Relaxed structures: amorphous Si46Ta31Hf23 oxide

A learned potential made each cell by melting and quenching, and DFT then relaxed it at 0 K.

A cell of the glass, with its volume free (Hf7O69Si15Ta10), relaxed in r2SCAN+rVV10:
101
Lattice="11.3089 0 0 0 11.3089 0 0 0 11.3089" pbc="T T T"
Hf 9.056 7.85 0.121
O 8.979 5.938 0.617
Si 3.799 5.999 0.612
O 0.21 11.04 0.598
Si 5.529 0.104 0.711
Hf 2.092 0.566 0.842
O 4.105 0.774 0.988
O 3.439 7.602 0.96
O 10.834 8.026 1.063
O 2.527 9.883 1.077
Ta 1.307 8.148 1.391
O 8.109 8.919 1.449
O 3.852 5.103 1.942
Si 9.159 5.22 2.018
O 6.467 11.031 1.996
O 1.387 6.392 2.123
O 7.961 4.084 2.154
O 10.662 4.692 2.298
Si 7.194 9.668 2.506
O 1.915 1.41 2.65
O 5.976 8.675 2.898
Si 0.674 5.262 3.051
O 1.191 8.954 3.103
O 8.67 6.184 3.294
O 1.762 4.147 3.428
Ta 6.713 4.771 3.409
O 5.412 3.499 3.536
O 5.398 6.25 3.599
O 8.05 9.946 3.847
Hf 3.656 4.582 3.904
O 3.632 8.349 3.939
Si 5.16 7.841 3.963
O 4.308 0.866 4.297
Si 2.23 9.051 4.323
Ta 2.387 1.165 4.385
O 0.197 6.011 4.45
O 2.245 10.621 4.727
O 9.971 4.022 5.023
O 7.489 4.706 5.053
O 0.688 1.712 5.205
Hf 9.371 6.045 5.245
O 3.104 2.864 5.328
Si 8.495 10.548 5.274
O 2.915 5.865 5.373
O 7.681 0.634 5.466
O 5.744 7.983 5.468
O 10.095 10.493 5.464
O 1.594 8.287 5.593
Hf 5.695 0.844 5.662
O 10.417 7.739 5.713
O 5.034 4.829 5.834
Ta 11.122 3.124 6.102
Ta 0.948 6.482 6.296
O 7.809 9.503 6.429
O 5.322 10.387 6.382
O 1.053 4.425 6.479
O 7.876 6.58 6.544
Si 6.21 9.062 6.569
Ta 11.2 9.345 6.65
Si 3.771 5.518 6.837
Ta 6.65 5.229 6.946
Si 3.435 2.687 6.962
O 4.861 1.92 7.053
O 10.41 5.711 7.148
O 7.565 3.6 7.298
O 1.203 10.545 7.351
O 2.236 1.775 7.596
O 10.023 2.561 7.553
O 2.505 6.363 7.585
O 3.491 4.113 7.673
O 5.001 6.286 7.67
O 0.591 7.747 7.792
O 9.971 9.621 7.925
O 6.309 8.476 8.073
Si 8.736 3.199 8.365
Hf 8.267 9.11 8.734
Si 10.082 5.862 8.79
Ta 1.601 0.443 8.859
O 6.883 5.567 8.88
O 9.261 4.508 9.129
O 7.62 10.903 9.159
O 9.319 7.222 9.258
O 11.109 0.239 9.397
O 8.044 2.192 9.369
Hf 1.804 6.731 9.463
Ta 5.828 6.955 9.542
O 0.159 5.732 9.606
O 3.982 7.816 9.572
O 2.828 10.497 9.635
Si 7.791 0.838 10.184
O 7.197 8.027 10.315
O 1.906 1.506 10.425
O 9.644 9.563 10.437
O 1.573 8.302 10.672
O 2.732 5.582 10.776
Ta 3.525 9.176 10.841
Si 10.371 11.004 10.779
O 6.438 1.014 11.045
O 9.097 0.644 11.138
O 5.272 6.094 11.15
O 5.175 9.968 11.258

A cell of the glass, with its volume free (Hf7O67Si14Ta10), relaxed in r2SCAN+rVV10:
98
Lattice="11.0732 0 0 0 11.0732 0 0 0 11.0732" pbc="T T T"
O 2.427 4.123 0.185
Si 9.285 9.282 0.2
Hf 1.306 2.429 0.342
O 9.371 7.651 0.339
O 3.352 1.513 0.394
O 6.741 5.687 0.367
Si 3.065 7.878 0.434
O 10.38 1.524 0.456
O 4.632 7.448 0.479
O 8.977 4.278 0.614
O 2.966 9.475 0.57
O 7.907 9.987 0.725
O 10.537 10.008 0.917
O 5.405 10.822 0.968
Si 10.812 0.396 1.574
O 1.362 0.697 1.607
O 2.347 7.2 1.695
Hf 3.275 10.911 1.762
O 0.03 5.851 1.958
O 0.464 3.23 2.074
O 6.8 8.127 2.207
Ta 9.733 4.485 2.323
Hf 6.564 10.107 2.491
Si 1.468 6.205 2.571
O 10.154 0.605 3.027
O 8.92 2.919 3.029
O 2.284 4.851 2.97
O 8.532 5.721 2.955
O 7.555 0.597 3.182
O 1.977 9.873 3.254
O 4.608 10.48 3.336
O 9.431 8.47 3.413
Si 1.284 3.641 3.451
Ta 7.973 7.497 3.523
Si 8.869 1.417 3.646
O 1.972 2.389 4.142
O 1.277 6.971 4.05
O 0.027 4.412 4.233
O 6.937 9.17 4.472
Ta 1.645 8.797 4.699
O 4.323 1.673 4.809
O 7.364 6.642 5.207
Ta 4.27 10.936 5.205
O 8.975 1.604 5.256
O 3.32 9.154 5.43
O 10.009 6.441 5.678
O 2.109 4.379 5.767
Ta 0.596 5.618 5.817
O 0.262 9.388 5.802
Ta 2.907 2.636 5.946
O 8.721 4.173 6.042
Si 6.96 9.534 6.053
O 5.826 10.723 6.204
O 2.748 0.49 6.264
Si 8.616 2.6 6.496
O 1.755 7.061 6.519
Ta 8.215 5.917 6.639
O 8.413 9.949 6.584
O 4.364 3.268 6.9
O 7.11 2.332 7.044
O 6.403 8.304 6.969
O 1.672 2.275 7.428
Hf 10.081 9.325 7.4
O 0.013 4.946 7.536
O 6.706 5.148 7.505
O 9.632 2.425 7.727
O 8.924 7.423 7.786
O 10.888 0.002 8.041
O 2.099 9.614 8.014
Ta 1.8 0.483 8.108
O 4.126 7.849 8.14
Hf 5.976 3.424 8.157
Ta 2.224 7.819 8.252
Si 5.655 8.329 8.397
O 0.202 7.932 8.482
O 2.201 5.031 8.824
O 3.503 0.551 8.968
Si 0.586 4.707 9.034
O 5.855 9.779 9.062
Hf 10.115 1.468 9.347
O 3.936 3.109 9.419
O 8.596 5.636 9.499
O 6.309 7.31 9.481
Ta 9.781 7.121 9.592
O 9.386 9.233 9.61
O 8.384 0.678 9.711
O 1.153 1.053 9.835
O 0.193 3.332 9.801
O 7.078 3.607 9.846
O 5.696 1.502 9.872
Si 4.113 1.595 10.023
Si 3.257 4.499 9.951
O 4.559 5.431 9.959
O 0.071 5.887 10.025
O 2.348 7.451 10.133
Hf 6.715 10.95 10.345
Si 7.83 4.751 10.635
Si 5.579 6.49 10.666

A cell of the glass, with its volume free (Hf8O71Si15Ta10), relaxed in r2SCAN+rVV10:
104
Lattice="11.2852 0 0 0 11.2852 0 0 0 11.2852" pbc="T T T"
O 0.102 6.554 0.314
O 3.686 4.79 0.48
O 0.713 11.156 0.457
O 11.273 3.807 0.551
O 4.026 7.582 0.622
Ta 6.282 0.46 0.69
Si 10.512 5.243 0.689
O 4.455 10.891 0.728
Ta 10.907 9.822 1.022
O 2.146 1.883 1.137
O 6.717 9.899 1.052
O 1.161 8.63 1.228
O 7.73 1.602 1.335
Hf 4.737 9.011 1.786
O 9.485 10.909 1.779
O 9.593 8.267 1.923
Si 3.401 4.287 2.008
Hf 3.4 0.815 2.119
O 10.759 1.728 2.123
O 10.271 5.348 2.299
O 4.202 2.896 2.367
O 5.517 0.921 2.489
O 1.894 4.247 2.53
Hf 8.099 9.552 2.595
O 3.099 10.108 2.649
Ta 8.881 1.371 2.78
Hf 0.074 3.481 2.818
O 4.198 5.43 2.801
Ta 1.747 8.665 3.029
O 6.29 8.486 3.064
O 3.639 7.842 3.257
O 0.176 9.711 3.333
O 9.343 3.259 3.406
O 0.817 6.934 3.394
Hf 9.982 7.106 3.53
O 6.102 4.136 3.749
O 8.146 11.163 3.727
O 7.353 2.137 4.003
Ta 5.391 2.391 3.959
Si 4.018 6.429 4
O 8.249 6.067 4.139
O 3.384 1.317 4.18
O 8.58 8.525 4.265
Hf 7.882 4.091 4.534
O 0.376 2.815 4.688
O 5.412 6.578 4.787
Ta 6.977 7.621 4.889
O 2.853 5.992 5.037
O 1.842 8.56 5.046
O 1.226 0.146 5.076
O 5.683 1 5.4
O 10.737 7.799 5.358
Si 2.657 0.67 5.528
O 4.497 3.381 5.506
O 11.206 5.196 5.481
Ta 1.14 6.733 5.495
Hf 0.197 9.846 5.588
O 6.21 9.199 5.72
Si 11.071 3.619 5.926
O 9.702 10.611 6.023
O 3.642 10.7 5.971
O 9.418 3.372 6.148
Ta 5.471 10.804 6.418
O 7.067 4.072 6.502
O 7.568 7.009 6.607
O 2.499 1.591 6.864
Ta 4.707 4.107 7.167
O 7.331 0.027 7.307
O 0.487 3.288 7.324
O 4.782 6.013 7.346
O 1.453 7.033 7.318
Si 8.808 10.586 7.337
Si 8.336 3.565 7.417
O 1.148 9.645 7.361
O 8.487 9.089 7.844
Si 1.863 2.648 7.933
O 2.991 3.862 7.898
Si 7.598 7.786 8.035
Si 1.812 8.419 8.147
O 5.092 0.106 8.228
O 8.01 2.286 8.315
O 5.506 2.851 8.287
O 3.452 8.251 8.328
O 9 4.64 8.373
O 6.047 8.128 8.416
Si 4.704 7.204 8.469
O 9.657 11.279 8.511
Ta 6.452 1.265 8.87
O 10.921 6.133 9.172
O 8.284 6.939 9.222
O 1.504 2.137 9.418
Si 9.357 5.762 9.447
O 1.048 8.311 9.597
O 4.761 6.324 9.833
Si 9.308 0.015 10.084
Si 0.769 6.809 10.146
O 7.629 0.162 10.222
O 2.242 6.174 10.232
O 5.646 1.582 10.593
O 10.01 1.316 10.673
O 9.82 9.866 10.725
O 9.214 5.259 10.993
Si 3.667 6.234 11.024
Hf 0.569 1.88 11.189

A cell of the glass, with its volume free (Hf7O69Si15Ta10), relaxed in r2SCAN+rVV10:
101
Lattice="11.3273 0 0 0 11.3273 0 0 0 11.3273" pbc="T T T"
Ta 9.628 8.736 0.142
Ta 10.355 2.563 0.16
O 0.123 4.111 0.152
Ta 7.525 0.282 0.512
O 7.913 7.624 0.475
Si 4.491 2.185 0.646
O 3.209 6.22 0.715
O 0.499 1.478 0.793
O 8.578 10.077 0.948
O 5.783 1.196 0.951
Si 1.859 0.686 1.094
O 6.776 5.61 1.13
O 3.144 1.629 1.32
O 4.767 3.609 1.314
O 0.798 6.252 1.301
Si 6.947 7.171 1.687
O 5.372 7.532 1.842
O 10.459 8.236 1.865
Hf 4.797 5.362 2.022
O 9.742 2.399 2.128
O 2.714 8.234 2.096
O 5.218 10.253 2.146
Si 2.077 6.707 2.157
O 1.691 11.143 2.448
O 7.666 0.634 2.629
O 7.644 7.503 3.091
Ta 4.177 8.874 3.051
O 3.054 5.798 3.156
Ta 5.938 0.245 3.273
Si 11.008 8.023 3.364
O 1.031 7.079 3.515
O 4.626 1.527 3.648
O 5.732 4.905 3.67
Ta 9.098 2 3.848
O 0.095 9.433 4.075
O 7.434 2.901 4.178
O 3.156 9.914 4.207
O 2.391 3.043 4.294
Ta 1.341 10.879 4.312
O 0.28 1.084 4.406
O 9.889 7.399 4.355
O 4.854 7.852 4.447
O 8.207 5.369 4.514
Si 8.332 6.976 4.472
Si 6.913 4.397 4.642
O 6.142 10.434 4.686
Si 3.57 2.078 4.767
O 10.059 3.172 4.865
O 8.99 0.501 5.066
Hf 2.259 6.064 5.182
O 2.778 0.776 5.399
Hf 0.653 2.939 5.398
O 0.833 4.888 5.537
O 7.562 7.625 5.751
O 4.517 2.714 5.885
Hf 5.794 8.817 6.007
O 6.353 4.475 6.166
O 3.748 5.239 6.19
O 1.52 7.598 6.181
O 1.214 10.3 6.253
Si 4.824 4.133 6.631
O 9.689 9.702 6.591
Si 9.145 11.243 6.59
Ta 0.048 8.604 6.807
O 4.831 10.584 7.043
O 10.166 7.184 7.119
O 4.507 7.94 7.206
O 7.714 0.063 7.326
O 0.813 2.357 7.264
Hf 2.838 11.168 7.278
O 10.154 0.792 7.479
O 6.973 9.051 7.662
Hf 8.456 7.719 7.959
O 3.292 1.505 8.162
O 4.782 3.759 8.213
Si 0.066 1.38 8.323
Ta 6.283 10.797 8.462
O 0.352 8.858 8.58
O 2.843 9.512 8.596
O 1.104 0.134 8.691
O 5.781 1.293 8.704
Si 4.142 8.457 8.688
Si 4.515 2.284 8.848
O 7.819 6.159 8.989
O 5.204 9.415 9.429
O 3.813 7.099 9.543
O 10.861 2.08 9.674
O 9.081 8.6 9.654
Ta 1.328 9.876 9.99
O 1.397 5.947 10.108
O 7.069 10.868 10.225
O 4.246 2.462 10.42
Si 2.653 6.856 10.622
Hf 8.238 5.679 10.823
O 1.989 8.323 10.863
O 10.154 6.485 10.986
O 11.039 9.918 10.981
O 8.941 3.924 11.059
O 8.775 1.376 11.206
Si 0.246 5.679 11.235
O 2.239 11.053 11.168

A cell of the glass, with its volume free (Hf8O71Si15Ta10), relaxed in r2SCAN+rVV10:
104
Lattice="11.1823 0 0 0 11.1823 0 0 0 11.1823" pbc="T T T"
O 0.319 5.677 0.041
Ta 9.473 11.143 0.006
O 3.163 6.497 0.371
Ta 1.972 4.968 0.642
O 1.049 3.23 0.745
Ta 6.522 0.386 0.975
O 7.188 2.096 1.133
O 9.459 6.68 1.123
O 9.815 1.459 1.168
Ta 4.923 5.51 1.221
O 4.638 1.387 1.301
O 0.981 8.09 1.343
O 3.447 9.691 1.338
O 3.647 4.14 1.368
Ta 0.455 1.717 1.604
O 8.963 4.042 1.567
Hf 2.882 7.921 1.831
O 8.299 10.805 1.786
O 6.393 4.523 1.878
Si 7.579 3.421 2.043
O 1.996 0.868 2.189
O 4.656 6.907 2.398
O 1.759 5.698 2.508
Hf 3.682 0.005 2.629
O 9.619 8.73 2.642
O 5.828 10.75 2.597
Si 9.447 7.137 2.674
Si 9.015 10.138 3.087
O 0.122 2.528 3.294
O 8.019 6.869 3.417
O 10.422 10.954 3.368
O 7.506 2.889 3.559
O 10.692 6.566 3.577
Si 1.085 6.385 3.804
O 2.037 7.796 3.919
O 4.056 9.43 4.033
O 1.702 10.354 4.242
O 7.984 10.078 4.282
O 4.106 0.818 4.472
Hf 6.043 10.338 4.688
Si 0.173 10.757 4.685
Si 2.647 9.115 4.779
Si 0.301 2.483 4.9
Si 6.824 2.561 4.969
Si 7.524 7.038 4.957
O 6.66 1.005 5.204
O 5.329 3.313 5.227
O 1.404 5.597 5.159
O 1.836 2.744 5.296
O 6.712 5.658 5.3
O 6.51 8.275 5.375
O 0.058 0.969 5.469
O 10.345 3.477 5.487
O 10.89 9.578 5.683
Hf 3.662 2.191 5.78
O 8.836 7.11 5.902
O 7.674 3.356 6.086
O 2.677 9.012 6.352
O 3.421 4.45 6.507
Ta 5.368 5.014 6.479
Si 9.195 3.506 6.623
Si 2.012 5.36 6.639
O 4.7 6.682 6.562
O 5.352 10.189 6.641
Si 10.547 9.734 7.278
Hf 5.706 8.28 7.446
O 9.228 10.682 7.362
O 4.244 1.407 7.473
O 9.39 2.178 7.493
O 0.943 4.432 7.466
O 9.262 4.888 7.453
O 2.033 6.733 7.458
Ta 9.032 6.753 7.815
O 10.215 8.256 7.833
O 7.092 0.888 8.135
Si 8.724 0.851 8.112
O 7.249 7.146 8.072
O 0.675 10.224 8.109
O 5.872 4.539 8.222
Ta 2.484 8.481 8.261
Ta 5.378 0.031 8.383
O 1.164 1.796 8.453
O 4.135 7.875 8.684
O 3.273 10.354 8.828
O 6.049 9.58 8.944
Ta 0.941 3.521 9.088
Hf 1.674 0.224 9.525
O 9.486 0.832 9.536
O 9.596 6.556 9.686
Si 6.122 4.421 9.842
O 1.369 8.221 9.752
O 10.465 3.658 9.859
O 2.355 4.377 9.967
O 7.686 4.306 10.17
O 5.335 0.645 10.339
O 2.888 1.605 10.437
O 5.172 3.2 10.404
O 5.586 5.753 10.628
O 7.573 10.91 10.745
Si 4.372 1.878 10.915
O 9.945 9.375 10.945
Hf 9.401 4.943 11.008
Hf 11.033 7.726 10.98
O 0.465 0.312 11.159

A cell of the glass, with its volume free (Hf7O69Si15Ta10), relaxed in r2SCAN+rVV10:
101
Lattice="11.3016 0 0 0 11.3016 0 0 0 11.3016" pbc="T T T"
O 4.408 0.993 0.012
O 5.482 6.667 0.034
O 5.624 3.386 0.076
Ta 4.453 4.945 0.17
O 9.106 6.473 0.205
O 0.264 7.859 0.65
O 10.771 1.151 0.669
O 2.879 8.141 0.655
O 7.984 0.659 0.83
Ta 9.746 8.183 0.829
O 6.66 9.157 0.83
Ta 4.696 8.758 0.969
O 1.643 3.847 1.132
O 2.177 0.336 1.331
Si 3.797 0.583 1.51
O 9.466 10.029 1.456
Si 1.607 7.974 1.606
O 4.423 10.415 1.815
O 3.866 5.027 1.899
Ta 9.494 0.647 2.038
O 9.402 2.643 2.35
O 1.332 9.322 2.445
O 1.714 6.672 2.57
O 9.299 7.646 2.592
Si 1.419 10.923 2.577
O 4.052 1.62 2.692
Ta 2.026 4.782 2.704
O 4.468 7.795 2.66
O 11.255 0.161 3.064
O 0.161 4.553 3.292
O 6.792 7.243 3.316
Ta 9.755 3.924 3.613
O 8.54 5.356 3.618
O 8.541 0.492 3.671
Si 8.316 6.962 3.668
Si 5.304 7.334 3.941
O 2.281 11.209 3.947
O 2.719 3.734 4.055
Hf 3.132 1.81 4.52
O 4.892 5.882 4.567
O 10.619 9.417 4.941
O 8.604 7.583 5.134
O 9.725 3.04 5.198
O 5.199 8.405 5.166
Si 8.484 0.319 5.283
O 1.228 1.683 5.29
Hf 0.62 10.87 5.319
O 8.173 10.073 5.601
Si 9.326 8.947 5.74
O 10 0.621 5.859
O 7.306 1.17 5.947
O 6.199 3.882 5.889
O 1.798 9.383 5.904
O 4.357 1.72 6.005
Si 5.373 5.246 5.998
O 0.619 4.128 6.272
Hf 11.081 2.286 6.503
O 9.481 5.616 6.491
O 6.303 6.384 6.725
O 4.044 4.975 6.924
O 0.74 7.001 6.931
Hf 6.084 2.256 6.962
Si 1.686 8.327 7.088
Ta 5.299 8.419 7.07
O 9.587 8.445 7.25
O 0.685 0.288 7.331
Ta 11.103 5.388 7.346
O 3.161 7.613 7.305
Hf 8.298 6.961 7.543
O 4.75 10.135 7.53
O 7.021 8.617 7.569
O 10.253 3.45 8.078
O 7.606 2.766 8.232
O 1.265 9.169 8.422
Hf 3.349 5.917 8.463
O 1.49 4.966 8.702
Si 1.235 10.789 8.661
O 4.925 7.461 8.85
O 9.961 6.159 8.915
O 5.111 1.792 9.001
Si 8.96 2.972 9.025
O 2.685 0.023 9.094
Hf 4.613 10.978 9.304
O 5.104 5.126 9.42
O 7.458 6.555 9.363
O 9.55 1.581 9.667
Si 5.933 6.524 9.718
O 6.684 10.852 9.782
O 0.178 11.102 9.857
O 0.761 2.411 10.029
O 8.776 4.114 10.181
Si 10.972 1.231 10.396
Si 9.632 5.473 10.364
Si 4.724 2.375 10.466
O 3.39 3.326 10.454
Ta 1.42 4.118 10.506
O 8.989 9.012 10.529
O 4.496 9.469 10.536
O 2.847 5.672 10.639
O 11.114 4.972 10.881
Ta 7.744 10.323 11.164
